Relaxed crystal structures

CaAgF4 (I4/mcm), relaxed in r2SCAN:
{"group": "I4/mcm", "cell": {"a": 5.49, "c": 10.884}, "sites": [["Ca", "4a", 0, 0, 0.25], ["Ag", "4d", 0, 0.5, 0], ["F", "16l", 0.1954, 0.6954, 0.1334]]}

NaMoF4 (C2/c), relaxed in r2SCAN:
{"group": "C2/c", "cell": {"a": 7.088, "b": 11.603, "c": 4.582, "beta": 123.01}, "sites": [["Na", "4e", 0, 0.1841, 0.25], ["Mo", "4e", 0, 0.5563, 0.25], ["F", "8f", 0.1748, 0.3194, 0.711], ["F", "8f", 0.2376, 0.4385, 0.2756]]}

NaMoF4 (C2/c), relaxed in HSE06:
{"group": "C2/c", "cell": {"a": 7.382, "b": 11.44, "c": 5.29, "beta": 129.56}, "sites": [["Na", "4e", 0, 0.1797, 0.25], ["Mo", "4e", 0, 0.5733, 0.25], ["F", "8f", 0.1777, 0.3106, 0.704], ["F", "8f", 0.2118, 0.4451, 0.2558]]}

KMoF4 (C2/c), relaxed in r2SCAN:
{"group": "C2/c", "cell": {"a": 7.815, "b": 12.382, "c": 4.589, "beta": 119.4}, "sites": [["K", "4e", 0, 0.1796, 0.25], ["Mo", "4e", 0, 0.5528, 0.25], ["F", "8f", 0.1621, 0.3308, 0.7211], ["F", "8f", 0.2063, 0.4411, 0.2505]]}

LiMoF4 (P2/c), relaxed in r2SCAN:
{"group": "P2/c", "cell": {"a": 4.866, "b": 5.664, "c": 4.687, "beta": 92.49}, "sites": [["Li", "2f", 0.5, 0.6148, 0.25], ["Mo", "2e", 0, 0.1222, 0.25], ["F", "4g", 0.2699, 0.8651, 0.4215], ["F", "4g", 0.2541, 0.3675, 0.4128]]}

NaMoF4 (P2/c), relaxed in r2SCAN:
{"group": "P2/c", "cell": {"a": 4.856, "b": 6.087, "c": 5.574, "beta": 91.17}, "sites": [["Na", "2f", 0.5, 0.6327, 0.25], ["Mo", "2e", 0, 0.138, 0.25], ["F", "4g", 0.224, 0.8864, 0.434], ["F", "4g", 0.2445, 0.3594, 0.4091]]}

KCrF4 (P-62m), relaxed in r2SCAN:
{"group": "P-62m", "cell": {"a": 9.034, "c": 3.825}, "sites": [["K", "3g", 0.5693, 0, 0.5], ["Cr", "3f", 0.2387, 0, 0], ["F", "3g", 0.2335, 0, 0.5], ["F", "3f", 0.8172, 0, 0], ["F", "6j", 0.4655, 0.1674, 0]]}

NaWF4 (C2/c), relaxed in r2SCAN:
{"group": "C2/c", "cell": {"a": 7.059, "b": 11.754, "c": 4.402, "beta": 120.62}, "sites": [["Na", "4e", 0, 0.1804, 0.25], ["W", "4e", 0, 0.5571, 0.25], ["F", "8f", 0.1785, 0.319, 0.7202], ["F", "8f", 0.2448, 0.4413, 0.2735]]}

NaMoF4 (P21/c), relaxed in r2SCAN:
{"group": "P2_1/c", "cell": {"a": 7.911, "b": 5.56, "c": 7.699, "beta": 99.46}, "sites": [["Na", "4e", 0.3453, 0.7597, 0.1419], ["Mo", "4e", 0.1708, 0.2553, 0.3056], ["F", "4e", 0.289, 0.9512, 0.3944], ["F", "4e", 0.3947, 0.4253, 0.3085], ["F", "4e", 0.1741, 0.3911, 0.5576], ["F", "4e", 0.9366, 0.0787, 0.3025]]}

NaMoF4 (P21/c), relaxed in r2SCAN:
{"group": "P2_1/c", "cell": {"a": 6.147, "b": 4.89, "c": 5.968, "beta": 110.77}, "sites": [["Na", "2d", 0.5, 0, 0.5], ["Mo", "2a", 0, 0, 0], ["F", "4e", 0.8678, 0.2741, 0.185], ["F", "4e", 0.312, 0.1877, 0.1338]]}
